Relaxed crystal structures

V10In6C (P-31m), relaxed in r2SCAN:
{"group": "P-31m", "cell": {"a": 8.024, "c": 5.148}, "sites": [["V", "2c", "1/3", "2/3", 0], ["V", "2d", "1/3", "2/3", 0.5], ["V", "6k", 0.2133, 0, 0.2399], ["In", "6k", 0.4023, 0, 0.747], ["C", "1a", 0, 0, 0]]}
